Relaxed structures from a DFT study of an O vacancy holding one H in amorphous In-Ga oxide (In:Ga = 1:2)

They can include metastable forms and reference structures, such as a clean host or a free molecule. Learned potentials proposed many of the starting structures, and made any amorphous part.

A periodic cell (Ga48HIn24O107, charge -1), relaxed in HSE06:
180
Lattice="13.0232 0 0 0 13.0232 0 0 0 13.0232" pbc="T T T"
O 1.705 4.756 0.014
O 2.023 10.366 0.124
O 0.424 7.186 0.182
O 9.322 3.449 0.54
Ga 9.204 8.197 0.513
O 9.579 10.042 0.505
Ga 11.319 10.629 0.455
O 2.762 1.009 0.585
O 0.491 2.317 0.582
Ga 2.429 12.148 0.645
O 8.46 6.417 0.663
O 11.944 4.514 0.862
Ga 7.535 3.616 1.032
O 9.049 12.558 1.024
In 2.149 8.413 1.103
In 3.548 4.774 1.167
O 11.069 1.375 1.323
Ga 0.432 5.672 1.276
O 6.984 1.889 1.379
Ga 8.172 10.954 1.634
O 0.805 12.669 1.554
In 5.821 7.597 1.705
O 6.879 9.535 1.714
O 6.621 12.214 1.948
Ga 11.921 2.994 1.989
Ga 1.648 1.65 2.051
O 5.181 5.619 2.056
O 2.156 6.232 2.107
O 4.113 8.732 2.139
In 5.181 10.634 2.084
O 3.546 11.808 2.093
O 11.632 10.904 2.204
O 9.407 8.319 2.462
O 2.739 3.447 2.624
In 10.133 13.017 2.747
O 7.72 4.21 2.795
Ga 6.865 0.806 2.917
O 1.623 9.335 2.853
In 0.512 11.123 3.048
O 0.222 2.319 3.083
O 12.896 5.318 3.082
O 9.981 5.714 3.222
O 6.885 6.968 3.4
O 9.022 11.112 3.399
O 2.707 1.016 3.452
O 10.767 3.017 3.536
Ga 6.213 5.083 3.51
Ga 8.719 7.039 3.538
In 10.616 9.575 3.592
Ga 3.917 2.356 3.749
O 8.511 0.945 3.792
Ga 9.302 4.056 3.796
O 5.301 0.987 3.875
In 1.752 5.084 3.921
Ga 3.377 12.357 3.91
Ga 11.581 6.171 4.027
O 11.937 7.943 4.032
Ga 3.224 9.067 3.976
O 5.166 3.662 4.056
O 4.396 10.599 4.191
O 11.506 0.091 4.326
O 1.726 11.787 4.51
O 12.3 10.367 4.712
In 12.281 2.063 4.905
O 4.358 7.848 4.957
Ga 0.2 8.582 5.27
O 3.088 5.19 5.446
O 8.586 7.092 5.383
O 1.999 8.963 5.411
O 8.808 4.255 5.534
O 6.262 5.357 5.469
O 0.87 6.637 5.541
In 8.208 10.969 5.471
O 0.549 3.875 5.565
In 6.387 7.495 5.567
O 9.826 9.623 5.578
O 6.511 12.197 5.58
O 3.608 2.472 5.689
Ga 11.527 11.8 5.653
In 8.988 1.216 5.822
Ga 4.632 4.293 5.776
O 11.204 5.656 5.819
O 6.663 9.58 5.88
Ga 5.157 10.915 5.896
O 3.827 12.486 5.898
In 5.447 0.998 6.059
O 0.847 1.354 6.133
O 7.242 2.125 6.282
In 2.9 7.186 6.334
O 9.767 12.281 6.333
O 10.773 2.048 6.444
Ga 1.903 2.812 6.385
In 1.762 12.571 6.429
Ga 12.908 5.367 6.476
Ga 9.407 5.894 6.572
Ga 7.248 3.98 6.662
O 12.884 11.77 6.877
O 12.354 8.472 6.982
Ga 10.529 8.838 7.062
O 5.442 3.719 7.343
O 4.8 10.072 7.614
O 4.14 6.165 7.702
O 6.557 7.634 7.706
O 7.718 11.101 7.85
O 8.407 4.884 7.909
O 9.782 7.35 7.863
Ga 6.648 9.516 7.975
O 5.415 0.413 8.062
O 2.184 3.381 8.069
O 2.25 8.335 8.091
Ga 11.048 1.883 8.242
O 0.16 5.617 8.243
O 10.479 10.291 8.225
Ga 9.545 11.938 8.372
O 8.432 0.407 8.609
In 0.362 7.673 8.585
Ga 12.782 12.215 8.637
O 11.19 0.093 8.709
O 1.432 12.976 8.69
In 3.898 4.378 8.838
Ga 3.551 9.368 8.832
O 12.321 3.023 8.92
Ga 5.419 6.803 8.867
Ga 6.782 12.402 8.876
Ga 0.897 4.058 9.309
O 9.793 2.645 9.417
Ga 5.053 1.258 9.624
O 7.445 9.175 9.648
O 12.767 10.74 9.747
Ga 8.627 4.547 9.76
In 8.97 7.825 9.807
O 4.613 8.181 9.84
O 2.292 5.158 9.984
Ga 11.024 10.203 10.027
O 5.87 11.219 10.024
Ga 8.273 1.642 10.057
O 5.325 5.46 10.116
O 4.627 2.896 10.163
O 2.935 10.463 10.191
Ga 1.942 0.66 10.325
O 7.389 3.292 10.276
O 6.645 0.691 10.396
O 7.951 6.177 10.443
O 10.865 8.433 10.411
O 9.657 11.378 10.377
Ga 11.371 3.456 10.506
O 3.755 0.297 10.56
O 0.473 7.805 10.618
O 1.542 2.391 10.704
O 10.13 4.763 10.93
O 12.935 4.466 11.02
Ga 4.351 11.357 11.067
Ga 5.777 4.018 11.224
Ga 6.992 9.96 11.292
In 1.105 10.502 11.315
In 1.669 6.298 11.512
O 1.119 12.635 11.648
Ga 4.588 8.167 11.692
O 8.818 0.962 11.827
O 11.473 2.076 11.757
Ga 12.107 7.953 11.905
O 8.047 8.408 12.004
Ga 0.897 3.329 12.139
O 5.243 9.834 12.069
Ga 9.362 12.109 12.085
Ga 7.343 6.46 12.188
O 12.391 9.717 12.341
O 7.599 11.432 12.29
O 3.007 7.619 12.379
H 3.93 11.914 12.532
O 11.219 12.161 12.466
In 4.405 1.592 12.607
O 6.933 4.572 12.6
O 4.431 3.659 12.664
O 5.696 7.102 12.692
In 6.779 0.303 12.832
In 12.678 0.531 12.902
Ga 10.022 1.91 12.883
O 10.758 7.286 12.922
In 10.19 5.29 13.016

A periodic cell (Ga48In24O108), relaxed in r2SCAN:
180
Lattice="13.0232 0 0 0 13.0232 0 0 0 13.0232" pbc="T T T"
In 10.148 5.254 0.009
O 2.35 10.461 0.004
O 0.437 7.137 0.158
Ga 11.332 10.626 0.438
Ga 9.214 8.177 0.482
O 9.612 10.009 0.478
O 9.302 3.394 0.566
O 8.431 6.405 0.645
O 2.947 1.136 0.67
O 0.498 2.233 0.656
O 11.995 4.381 0.706
Ga 2.698 12.271 0.661
Ga 7.468 3.485 0.955
In 2.177 8.442 1.036
O 9.046 12.503 1.019
O 6.749 1.79 1.245
In 3.511 4.802 1.203
O 11.104 1.321 1.292
Ga 0.453 5.638 1.257
In 5.084 10.61 1.375
O 0.958 12.653 1.532
O 6.871 9.502 1.56
Ga 8.144 10.912 1.625
In 5.851 7.577 1.707
O 6.576 12.173 1.899
Ga 11.968 2.93 2.024
O 4.135 8.747 2.04
Ga 1.695 1.638 2.096
O 5.179 5.604 2.069
O 2.128 6.207 2.103
O 11.627 11.043 2.18
O 3.534 11.69 2.19
O 9.412 8.32 2.424
O 2.712 3.429 2.651
O 7.672 4.077 2.721
In 10.14 12.957 2.717
O 1.628 9.308 2.792
Ga 6.783 0.754 2.881
O 12.832 5.184 3.001
In 0.597 11.136 3.004
O 0.222 2.219 3.148
O 9.975 5.654 3.11
O 6.939 6.9 3.374
O 8.977 11.057 3.402
O 2.719 0.964 3.496
O 10.743 2.946 3.505
Ga 6.224 5.021 3.484
Ga 8.764 7.015 3.489
In 10.659 9.58 3.514
O 8.454 0.935 3.687
Ga 9.274 4.001 3.702
Ga 3.916 2.311 3.759
O 5.279 0.905 3.931
In 1.705 5.033 3.927
Ga 3.304 9.115 3.912
Ga 11.566 6.121 3.962
O 11.909 7.896 3.953
Ga 3.487 12.31 3.955
O 5.178 3.604 4.06
O 4.405 10.6 4.306
O 11.348 0.014 4.419
O 1.789 11.744 4.517
O 12.405 10.314 4.599
In 12.238 1.981 4.942
O 4.403 7.818 4.862
Ga 0.225 8.572 5.155
O 8.684 7.198 5.333
O 2.036 8.923 5.332
O 8.777 4.292 5.432
O 3.08 5.191 5.428
O 6.266 5.336 5.444
O 0.843 6.61 5.412
In 6.409 7.487 5.488
In 8.186 11.024 5.481
O 0.53 3.858 5.57
O 10.069 9.914 5.615
In 8.993 1.241 5.697
O 3.575 2.474 5.707
Ga 11.37 11.591 5.656
Ga 4.617 4.295 5.756
O 11.185 5.639 5.764
O 6.481 12.236 5.82
O 6.722 9.561 5.881
Ga 5.12 10.935 5.962
O 3.813 12.521 6.031
In 5.388 1.064 6.168
O 0.792 1.313 6.17
O 7.254 2.116 6.292
In 2.923 7.195 6.263
O 10.726 2.111 6.444
Ga 1.858 2.768 6.397
Ga 12.893 5.394 6.426
O 9.641 12.372 6.45
In 1.692 12.506 6.408
Ga 9.413 5.923 6.512
Ga 7.252 3.972 6.606
O 12.772 11.686 6.84
O 12.388 8.464 6.912
Ga 10.583 8.873 7.072
O 5.425 3.67 7.315
O 6.597 7.545 7.645
O 4.143 6.151 7.65
O 4.882 10.081 7.677
O 8.413 4.904 7.829
O 9.781 7.394 7.835
O 7.775 11.014 7.847
Ga 6.709 9.409 7.902
O 2.284 8.378 8.044
O 2.11 3.322 8.104
O 5.43 0.503 8.238
Ga 11.004 1.862 8.228
O 0.158 5.694 8.187
O 10.499 10.309 8.258
Ga 9.477 11.945 8.457
In 0.384 7.772 8.58
Ga 12.658 12.117 8.595
O 1.294 12.933 8.634
Ga 6.687 12.253 8.7
O 11.108 0.081 8.761
In 3.864 4.348 8.764
Ga 5.447 6.748 8.823
Ga 3.593 9.357 8.839
O 8.215 0.291 8.942
O 12.287 3.04 8.873
Ga 0.814 4.181 9.23
O 9.74 2.614 9.417
O 7.396 9.138 9.627
Ga 8.53 4.57 9.676
In 8.978 7.818 9.819
O 4.635 8.125 9.805
O 12.764 10.676 9.762
Ga 5.024 1.168 9.864
O 2.282 5.118 9.956
O 7.28 3.296 10.098
O 5.272 5.4 10.063
Ga 11.006 10.186 10.064
O 5.919 11.367 10.112
Ga 1.747 0.592 10.247
Ga 8.166 1.647 10.216
O 4.457 2.864 10.223
O 2.998 10.489 10.184
O 7.825 6.192 10.347
Ga 11.24 3.544 10.368
O 9.601 11.302 10.422
O 10.893 8.411 10.453
O 0.528 7.855 10.626
O 3.564 0.332 10.653
O 12.829 4.6 10.895
O 9.999 4.807 10.894
O 1.447 2.319 10.95
O 6.425 1.055 11.057
Ga 4.384 11.32 11.141
Ga 5.764 3.987 11.185
Ga 7.042 9.936 11.278
In 1.154 10.469 11.329
In 1.641 6.228 11.501
Ga 4.604 8.05 11.647
O 1.048 12.592 11.617
O 8.977 0.969 11.797
O 11.602 2.319 11.779
Ga 12.138 7.937 11.929
O 8.094 8.372 11.944
In 3.248 2.283 12.025
O 5.263 9.731 12.04
Ga 7.344 6.414 12.147
Ga 9.335 12.12 12.109
Ga 0.288 3.391 12.251
O 7.582 11.39 12.318
O 3.013 7.549 12.354
O 11.236 12.133 12.402
O 6.99 4.492 12.511
O 12.533 9.667 12.491
O 4.44 3.797 12.654
O 5.704 7.022 12.679
O 4.595 12.128 12.806
In 6.522 0.133 12.92
Ga 10.112 1.931 12.856
O 10.778 7.239 12.937
In 12.731 0.411 13.002
O 1.613 4.635 13.001

A periodic cell (Ga48HIn24O107, charge +1), relaxed in r2SCAN:
180
Lattice="13.0232 0 0 0 13.0232 0 0 0 13.0232" pbc="T T T"
O 1.543 4.755 0.076
O 3.171 1.041 0.228
O 0.501 7.244 0.23
O 0.92 2.206 0.333
Ga 11.378 10.675 0.404
H 4.105 0.978 0.503
Ga 2.518 12.203 0.523
O 9.299 3.357 0.64
Ga 9.325 8.105 0.631
O 9.703 9.962 0.564
O 8.446 6.338 0.741
O 11.938 4.37 0.815
Ga 7.459 3.479 1.035
In 2.27 8.493 1.028
O 9.194 12.551 1.004
O 11.22 1.391 1.315
O 6.771 1.785 1.273
In 3.542 4.923 1.283
Ga 0.5 5.817 1.385
O 6.931 9.526 1.516
O 0.975 12.794 1.477
Ga 8.253 10.963 1.606
In 5.94 7.621 1.704
O 5.284 5.655 2.031
O 3.663 11.927 1.962
Ga 1.595 1.704 2.062
O 4.188 8.731 2.106
In 5.241 10.636 2.085
O 11.707 11.048 2.145
Ga 11.771 3.037 2.18
O 2.174 6.309 2.213
O 6.753 12.111 2.162
O 9.444 8.282 2.519
O 2.695 3.508 2.633
O 7.674 4.098 2.805
O 1.701 9.409 2.761
In 10.209 12.965 2.754
Ga 6.875 0.806 2.887
O 12.82 5.221 3.03
In 0.58 11.179 3
O 0.176 2.315 3.074
O 2.816 1.067 3.248
O 9.979 5.66 3.259
O 6.958 6.965 3.445
O 9.117 11.069 3.401
Ga 6.261 5.126 3.528
In 10.726 9.58 3.494
Ga 8.778 7.036 3.637
O 8.538 0.962 3.727
Ga 3.962 2.405 3.703
O 10.696 2.955 3.66
Ga 9.23 4.025 3.823
Ga 3.462 12.425 3.843
O 5.324 0.958 3.923
Ga 3.253 9.055 3.932
In 1.683 5.02 3.977
O 11.957 7.883 3.972
O 5.16 3.731 4.057
Ga 11.58 6.123 4.089
O 4.35 10.662 4.123
O 1.774 11.929 4.411
O 11.517 13.005 4.378
O 12.447 10.3 4.595
O 4.359 7.804 4.892
In 12.29 1.929 4.974
Ga 0.209 8.56 5.218
O 6.596 9.695 5.321
O 2.011 8.936 5.361
O 8.784 4.347 5.548
O 3.041 5.151 5.492
O 6.275 5.426 5.51
O 0.826 6.56 5.472
O 8.69 7.239 5.47
In 8.251 10.887 5.498
O 3.574 2.462 5.616
O 0.527 3.806 5.565
In 6.399 7.62 5.588
O 10.125 9.822 5.608
Ga 11.414 11.57 5.641
In 8.985 1.181 5.771
Ga 4.65 4.398 5.774
Ga 5.138 10.887 5.846
O 11.22 5.623 5.882
O 3.843 12.494 5.897
In 5.326 1.179 6.125
O 6.492 12.274 6.146
O 0.863 1.279 6.18
O 7.261 2.146 6.231
In 2.894 7.146 6.277
O 10.757 2.033 6.449
Ga 1.906 2.757 6.376
O 9.702 12.289 6.377
In 1.752 12.449 6.402
Ga 12.933 5.305 6.528
Ga 9.418 5.915 6.608
Ga 7.255 3.976 6.655
O 12.832 11.632 6.806
O 12.379 8.412 6.947
Ga 10.572 8.823 7.089
O 5.42 3.631 7.282
O 4.743 9.836 7.404
O 4.223 6.118 7.651
O 6.638 7.777 7.745
O 7.887 10.783 7.727
O 8.35 4.926 7.924
O 9.865 7.326 7.926
O 2.213 3.345 8.052
O 2.192 8.134 8.06
Ga 6.728 12.378 8.105
O 5.431 0.718 8.155
Ga 11.037 1.753 8.223
O 0.288 5.525 8.289
O 10.566 10.245 8.286
Ga 6.537 9.598 8.388
Ga 9.499 11.829 8.445
O 8.296 0.274 8.648
In 0.27 7.61 8.612
Ga 12.721 12.03 8.565
O 1.425 12.713 8.603
Ga 3.505 9.208 8.657
O 11.17 13.006 8.742
In 3.949 4.3 8.779
Ga 5.526 6.747 8.808
O 12.312 2.936 8.882
O 9.773 2.535 9.386
Ga 0.923 3.846 9.364
O 5.876 11.215 9.351
Ga 8.503 4.539 9.749
O 4.679 8.152 9.731
In 9.02 7.779 9.84
O 12.801 10.632 9.777
Ga 5.139 1.131 9.879
O 7.493 9.154 9.906
O 5.351 5.36 10.029
O 2.982 10.328 10.03
Ga 8.211 1.54 10.106
Ga 11.044 10.162 10.106
Ga 1.997 0.363 10.191
O 7.308 3.228 10.189
O 4.507 2.786 10.32
O 2.405 4.718 10.286
Ga 11.25 3.441 10.354
O 7.873 6.179 10.448
O 9.636 11.295 10.416
O 1.508 2.107 10.524
O 10.912 8.386 10.518
O 3.808 12.985 10.501
O 0.517 7.745 10.649
Ga 4.534 11.233 10.602
O 6.623 0.759 10.843
O 12.845 4.498 10.931
O 10.022 4.714 10.908
Ga 5.777 3.973 11.235
In 1.216 10.364 11.27
In 1.695 6.214 11.5
Ga 4.615 8.209 11.585
Ga 7.225 9.781 11.626
O 9.096 0.971 11.7
O 1.272 12.512 11.69
O 5.302 9.947 11.811
O 11.616 2.317 11.875
In 2.886 2.81 11.854
Ga 12.154 7.922 11.986
O 8.218 8.278 12.129
Ga 9.367 12.176 12.071
Ga 7.351 6.412 12.234
O 3.045 7.614 12.287
O 11.306 12.165 12.347
O 12.546 9.679 12.442
O 7.673 11.373 12.402
Ga 0.031 3.593 12.518
O 6.95 4.504 12.59
O 5.746 7.212 12.635
O 4.344 3.937 12.668
In 12.771 0.511 12.826
In 6.235 0.001 12.853
Ga 10.072 1.87 12.931
In 10.082 5.205 13.006
O 10.848 7.146 13.02
O 2.397 10.415 12.979

A periodic cell (Ga48HIn24O107, charge +1), relaxed in HSE06:
180
Lattice="13.0232 0 0 0 13.0232 0 0 0 13.0232" pbc="T T T"
O 1.468 4.868 0.12
O 3.212 0.985 0.163
O 0.98 2.242 0.323
O 0.521 7.404 0.318
H 4.147 0.92 0.416
Ga 11.384 10.672 0.396
O 9.272 3.338 0.601
Ga 9.36 8.083 0.617
O 9.72 9.941 0.567
Ga 2.552 12.225 0.594
O 8.486 6.314 0.712
O 11.872 4.32 0.833
Ga 7.451 3.456 1.032
In 2.299 8.583 1.005
O 9.191 12.505 1.026
O 11.193 1.374 1.327
O 6.756 1.776 1.285
In 3.527 4.916 1.316
Ga 0.552 5.964 1.437
O 6.931 9.522 1.537
O 0.982 12.824 1.468
Ga 8.267 10.931 1.636
In 5.919 7.63 1.694
O 5.266 5.672 2.026
O 3.686 11.91 2.007
Ga 1.57 1.745 2.091
O 4.198 8.758 2.104
O 11.752 10.967 2.135
Ga 11.713 3.011 2.178
In 5.274 10.643 2.151
O 6.783 12.077 2.244
O 2.224 6.323 2.271
O 9.468 8.267 2.509
O 2.666 3.512 2.652
O 7.666 4.106 2.795
O 1.737 9.451 2.754
In 10.175 12.963 2.764
Ga 6.867 0.797 2.883
O 12.83 5.295 3.013
In 0.576 11.173 3.021
O 0.136 2.328 3.074
O 2.841 1.072 3.199
O 9.963 5.665 3.281
O 6.948 6.974 3.42
O 9.144 11.046 3.418
Ga 6.252 5.136 3.51
In 10.737 9.566 3.497
Ga 8.763 7.044 3.627
O 8.528 0.958 3.736
Ga 3.962 2.404 3.712
O 10.67 2.965 3.673
Ga 9.209 4.038 3.83
O 5.329 0.97 3.939
Ga 3.248 9.058 3.94
Ga 3.459 12.434 3.861
O 5.138 3.75 4.036
In 1.668 5.033 3.988
O 11.948 7.886 4.008
Ga 11.565 6.129 4.09
O 4.34 10.658 4.156
O 1.757 11.973 4.401
O 11.502 13.005 4.357
O 12.44 10.297 4.605
O 4.349 7.816 4.908
In 12.273 1.925 4.973
Ga 0.193 8.556 5.252
O 6.6 9.694 5.334
O 1.994 8.918 5.35
O 3.033 5.149 5.489
O 6.261 5.437 5.486
O 0.821 6.558 5.501
O 8.658 7.23 5.457
In 8.259 10.862 5.52
O 3.577 2.459 5.614
O 0.519 3.817 5.553
O 8.761 4.352 5.552
In 6.39 7.621 5.577
O 10.128 9.811 5.62
Ga 11.394 11.574 5.626
In 8.976 1.171 5.768
Ga 4.649 4.408 5.758
O 11.205 5.623 5.879
Ga 5.137 10.882 5.864
O 3.826 12.507 5.89
In 5.329 1.164 6.122
O 0.866 1.309 6.15
O 7.262 2.136 6.244
O 6.48 12.258 6.166
In 2.883 7.143 6.274
O 10.749 2.006 6.447
Ga 1.907 2.785 6.364
O 9.683 12.284 6.355
In 1.737 12.483 6.386
Ga 12.913 5.299 6.528
Ga 9.399 5.921 6.603
Ga 7.251 3.968 6.665
O 12.822 11.665 6.772
O 12.382 8.401 6.984
Ga 10.58 8.827 7.108
O 5.419 3.659 7.271
O 4.732 9.851 7.42
O 4.189 6.115 7.654
O 6.601 7.781 7.731
O 7.893 10.776 7.738
O 8.36 4.909 7.928
O 9.829 7.338 7.91
O 2.216 3.363 8.041
O 5.451 0.729 8.148
O 2.186 8.142 8.055
Ga 6.737 12.376 8.112
Ga 11.037 1.74 8.223
O 0.26 5.502 8.287
O 10.576 10.248 8.297
Ga 6.54 9.596 8.389
Ga 9.509 11.815 8.479
Ga 12.714 12.008 8.535
In 0.289 7.568 8.621
O 1.416 12.708 8.56
O 8.306 0.25 8.669
Ga 3.493 9.214 8.664
O 11.174 12.991 8.724
In 3.943 4.303 8.779
Ga 5.492 6.753 8.787
O 12.324 2.9 8.889
O 5.881 11.212 9.346
O 9.786 2.508 9.399
Ga 0.932 3.836 9.375
O 4.655 8.142 9.73
O 12.828 10.6 9.722
Ga 8.531 4.52 9.752
In 9.024 7.765 9.839
Ga 5.148 1.134 9.869
O 7.494 9.128 9.903
O 5.368 5.356 10.002
O 2.982 10.332 10.043
Ga 1.995 0.378 10.133
Ga 8.219 1.527 10.12
Ga 11.081 10.134 10.117
O 7.332 3.225 10.211
O 4.527 2.791 10.33
O 2.405 4.745 10.269
Ga 11.281 3.397 10.372
O 9.691 11.281 10.438
O 3.801 12.987 10.447
O 1.564 2.124 10.479
O 7.923 6.155 10.474
O 10.914 8.355 10.487
Ga 4.54 11.24 10.594
O 0.492 7.63 10.658
O 6.625 0.759 10.831
O 12.859 4.441 10.943
O 10.05 4.671 10.907
Ga 5.783 3.982 11.22
In 1.203 10.465 11.253
In 1.754 6.217 11.512
Ga 4.631 8.211 11.577
Ga 7.239 9.765 11.621
O 1.2 12.568 11.6
O 9.1 0.948 11.71
O 5.315 9.94 11.785
O 11.637 2.287 11.9
In 2.908 2.747 11.855
Ga 12.171 7.921 11.975
O 8.226 8.269 12.136
Ga 9.382 12.16 12.087
Ga 7.361 6.402 12.24
O 3.057 7.646 12.293
O 12.486 9.721 12.308
O 7.695 11.354 12.378
O 11.31 12.198 12.403
Ga 0.036 3.641 12.576
O 6.899 4.502 12.611
O 5.765 7.223 12.631
O 4.262 3.977 12.659
In 12.791 0.541 12.818
In 6.217 12.955 12.81
Ga 10.079 1.86 12.923
In 10.093 5.179 12.981
O 10.879 7.119 12.997
O 2.357 10.487 12.968

A periodic cell (Ga48HIn24O107, charge +1), relaxed in r2SCAN:
180
Lattice="13.0232 0 0 0 13.0232 0 0 0 13.0232" pbc="T T T"
In 7.037 0.269 0.003
O 1.558 4.48 0.037
O 0.434 6.999 0.144
O 9.264 3.372 0.501
Ga 9.27 8.158 0.53
O 9.65 10.023 0.522
Ga 11.409 10.573 0.484
O 8.396 6.434 0.644
O 2.971 1.275 0.662
O 0.464 2.119 0.658
O 11.927 4.309 0.726
Ga 2.748 12.472 0.703
Ga 7.455 3.591 0.977
In 3.551 4.985 1.027
O 8.99 12.528 1.01
In 2.204 8.114 1.13
O 11.081 1.277 1.302
Ga 0.392 5.514 1.258
O 0.993 12.253 1.3
O 6.8 1.881 1.353
O 6.913 9.552 1.644
In 5.912 7.579 1.686
Ga 8.215 10.896 1.67
O 6.584 12.249 1.93
Ga 11.893 2.889 2.037
O 5.248 5.606 2.014
Ga 1.77 1.973 2.06
O 2.061 6.178 2.144
O 4.195 8.698 2.178
In 5.209 10.604 2.157
O 11.605 11.056 2.223
O 3.649 11.874 2.169
O 9.407 8.335 2.462
O 2.77 3.549 2.611
O 7.7 4.157 2.738
O 1.721 9.314 2.732
In 10.123 12.967 2.747
Ga 6.771 0.834 2.951
O 12.793 5.165 3.026
In 0.603 11.062 3.009
O 0.227 2.303 3.135
O 9.968 5.693 3.159
O 2.704 1.078 3.41
O 6.922 6.958 3.42
O 8.972 11.081 3.446
O 10.695 2.911 3.527
Ga 6.232 5.073 3.493
Ga 8.749 7.044 3.55
In 10.66 9.586 3.552
O 8.444 0.906 3.74
Ga 3.928 2.398 3.739
Ga 9.28 4.037 3.737
In 1.674 5.041 3.938
O 5.252 0.895 3.998
Ga 11.567 6.138 3.995
O 11.923 7.909 3.963
Ga 3.268 9.075 3.965
Ga 3.454 12.462 3.971
O 5.238 3.617 4.082
O 4.449 10.649 4.258
O 11.347 0.027 4.44
O 1.788 11.809 4.465
O 12.412 10.314 4.627
In 12.255 1.988 4.94
O 4.381 7.887 4.988
Ga 0.197 8.56 5.214
O 3.105 5.253 5.362
O 0.83 6.608 5.442
O 8.664 7.252 5.393
O 1.999 8.951 5.351
O 8.788 4.357 5.458
O 6.269 5.389 5.463
O 0.53 3.859 5.586
In 6.389 7.526 5.567
O 10.067 9.904 5.627
In 8.2 11.005 5.592
In 9.047 1.248 5.728
O 3.541 2.525 5.657
Ga 11.376 11.603 5.679
Ga 4.624 4.38 5.752
O 11.184 5.672 5.806
O 6.647 9.632 5.88
Ga 5.068 10.972 6.012
O 3.791 12.529 6.007
O 0.804 1.284 6.138
In 5.336 1.269 6.2
O 7.304 2.151 6.227
O 6.452 12.296 6.196
In 2.882 7.174 6.312
Ga 1.845 2.745 6.399
In 1.676 12.469 6.417
O 10.777 2.093 6.473
Ga 12.888 5.382 6.463
Ga 9.404 5.946 6.547
O 9.651 12.361 6.475
Ga 7.272 3.985 6.608
O 12.353 8.418 6.94
O 12.787 11.646 6.854
Ga 10.557 8.854 7.079
O 5.432 3.626 7.239
O 4.086 6.086 7.701
O 6.454 7.605 7.739
O 4.821 10.087 7.713
O 8.4 4.923 7.852
O 9.726 7.418 7.879
O 7.835 10.929 7.892
O 2.206 8.334 8.023
Ga 6.638 9.444 8.002
O 2.135 3.279 8.092
O 5.489 0.832 8.198
O 0.202 5.657 8.22
Ga 11.065 1.783 8.251
O 10.529 10.282 8.259
Ga 6.671 12.403 8.269
Ga 9.488 11.903 8.53
In 0.322 7.739 8.629
Ga 12.704 12.034 8.626
O 1.313 12.908 8.626
O 11.154 0.005 8.791
In 3.927 4.218 8.78
Ga 3.506 9.306 8.824
O 8.228 0.288 8.888
O 12.318 3.008 8.864
Ga 5.3 6.771 8.939
Ga 0.843 4.113 9.234
O 9.804 2.522 9.434
Ga 8.496 4.653 9.7
O 7.259 9.182 9.746
O 12.835 10.539 9.73
In 8.94 7.907 9.848
O 5.747 11.97 9.892
Ga 5.176 0.94 9.985
O 5.335 5.3 10.028
O 4.38 8.079 9.953
Ga 11.078 10.103 10.041
O 2.902 10.605 9.974
O 7.354 3.292 10.112
O 2.338 4.905 10.054
Ga 8.217 1.633 10.191
O 4.531 2.723 10.215
Ga 1.783 0.45 10.28
Ga 11.24 3.52 10.342
O 7.826 6.26 10.384
O 9.677 11.221 10.414
O 10.941 8.338 10.458
O 0.583 7.763 10.662
O 3.594 0.269 10.776
O 12.838 4.537 10.905
O 10.008 4.803 10.858
Ga 4.324 11.381 10.886
O 1.413 2.168 10.974
Ga 5.804 3.883 11.179
O 6.479 1.227 11.291
In 1.23 10.269 11.316
In 1.677 6.102 11.528
Ga 7.032 9.814 11.477
O 1.032 12.394 11.572
O 9.016 0.886 11.801
O 11.603 2.276 11.762
Ga 4.246 8.274 11.847
O 5.204 9.995 11.846
In 3.251 2.364 11.934
Ga 12.179 7.865 11.96
O 8.224 8.419 11.967
Ga 9.408 12.001 12.076
Ga 0.265 3.283 12.234
Ga 7.267 6.472 12.152
O 7.61 11.391 12.254
O 2.648 9.248 12.436
O 11.255 12.065 12.438
O 6.957 4.577 12.518
O 4.498 3.768 12.645
O 5.801 7.473 12.626
O 12.6 9.594 12.555
H 3.535 11.678 12.592
O 3.293 6.774 12.698
Ga 10.136 1.91 12.845
In 12.783 0.306 12.977
In 10.107 5.239 12.989
O 10.802 7.206 12.986
